Relaxed surfaces of In3RhAu (P3m1)

Miller indices refer to the conventional cell with roughly a = 4.6 Å, c = 5.5 Å. A slab's termination, or an adsorbate's site, needn't be the most stable one. Unless it was free, the lattice is the bulk crystal's, which may come from another functional.

A (11-20) slab with CO added as an adsorbate (4 Au, 1 C, 12 In, 1 O and 4 Rh atoms), relaxed in RPBE with the first 10 atoms held:
22
Lattice="5.685 0 0 0 8.1557 0 0 0 21.403" pbc="T T F"
In 1.78 7.049 5.427
In 3.572 1.48 5.827
In 0.293 4.136 5.812
Au 4.598 6.784 5.835
Rh 0.702 1.439 6.067
In 3.438 5.402 8.122
In 0.239 7.988 8.162
In 1.853 2.629 8.288
Au 4.637 2.685 8.388
Rh 0.661 5.265 8.42
Rh 0.664 1.227 10.447
In 1.843 6.737 10.607
Au 4.641 6.741 10.576
In 3.438 1.34 10.746
In 0.275 3.956 10.791
In 0.198 0.108 12.964
In 3.503 5.476 13.036
Au 4.529 2.709 13.068
Rh 0.625 5.553 13.19
In 1.72 2.83 13.541
C 0.719 5.791 15.038
O 0.782 5.911 16.196

A (11-20) slab (4 Au, 12 In and 4 Rh atoms), relaxed in RPBE with the first 10 atoms held:
20
Lattice="5.685 0 0 0 8.1557 0 0 0 21.403" pbc="T T F"
In 1.78 7.049 5.427
In 3.572 1.48 5.827
In 0.293 4.136 5.812
Au 4.598 6.784 5.835
Rh 0.702 1.439 6.067
In 3.438 5.402 8.122
In 0.239 7.988 8.162
In 1.853 2.629 8.288
Au 4.637 2.685 8.388
Rh 0.661 5.265 8.42
Rh 0.659 1.193 10.484
Au 4.639 6.768 10.523
In 1.859 6.711 10.615
In 0.228 3.914 10.738
In 3.436 1.33 10.787
Rh 0.694 5.508 12.837
In 0.288 0.053 13.078
Au 4.6 2.724 13.075
In 3.562 5.555 13.083
In 1.783 2.949 13.469
